Relaxed surfaces of Ru4B3 (P63mc)

Miller indices refer to the conventional cell with roughly a = 5.7 Å, c = 26.9 Å. A slab's termination, or an adsorbate's site, needn't be the most stable one. Unless it was free, the lattice is the bulk crystal's, which may come from another functional.

A (0001) slab (30 B and 40 Ru atoms), relaxed in r2SCAN with the first 47 atoms held:
70
Lattice="5.6519 0 0 -2.8259 4.8947 0 0 0 39.2586" pbc="T T F"
B 0 1.632 11.479
B 2.826 1.632 11.467
B -1.412 4.078 11.479
B 1.412 4.078 11.479
Ru 1.418 0.819 12.904
Ru 4.234 0.819 12.904
Ru 0 3.263 12.911
Ru 2.826 3.257 12.904
B 0 1.601 14.361
B 2.826 1.632 14.391
B -1.44 4.094 14.361
B 1.44 4.094 14.361
Ru 1.418 0.819 15.767
Ru 4.234 0.819 15.767
Ru 0 3.263 15.759
Ru 2.826 3.257 15.767
B 0 1.613 17.206
B -1.429 4.088 17.206
B 1.429 4.088 17.206
Ru 1.45 0.837 18.583
Ru 4.202 0.837 18.583
Ru 2.826 3.22 18.583
Ru 0 3.263 18.558
Ru 0 1.621 20.676
Ru 2.826 1.632 20.689
Ru -1.422 4.084 20.676
Ru 1.422 4.084 20.676
B 0 3.263 22.023
B 1.407 0.812 22.057
B 4.245 0.812 22.057
B 2.826 3.27 22.057
Ru 0 1.632 23.512
Ru 2.826 1.632 23.514
Ru -1.413 4.079 23.512
Ru 1.413 4.079 23.512
B 1.414 0.816 24.945
B 4.238 0.816 24.945
B 0 3.263 24.933
B 2.826 3.262 24.945
Ru 0 1.638 26.37
Ru 2.826 1.632 26.377
Ru -1.408 4.076 26.37
Ru 1.408 4.076 26.37
B 1.386 0.8 27.827
B 4.266 0.8 27.827
B 2.826 3.294 27.827
B 0 3.263 27.857
Ru 1.413 0.816 7.261
Ru 4.239 0.816 7.261
Ru 0 3.263 7.261
Ru 2.826 3.263 7.261
B 0 1.632 8.548
B 2.826 1.632 8.549
B -1.412 4.079 8.548
B 1.412 4.079 8.548
Ru 1.412 0.815 10.059
Ru 4.24 0.815 10.059
Ru 0 3.263 10.06
Ru 2.826 3.264 10.059
Ru 0 1.638 29.228
Ru 2.826 1.632 29.214
Ru -1.408 4.076 29.228
Ru 1.408 4.076 29.228
B 1.403 0.81 30.709
B 4.249 0.81 30.709
B 2.826 3.274 30.709
Ru 2.826 1.632 31.986
Ru 0 1.73 31.956
Ru -1.328 4.03 31.956
Ru 1.328 4.03 31.956
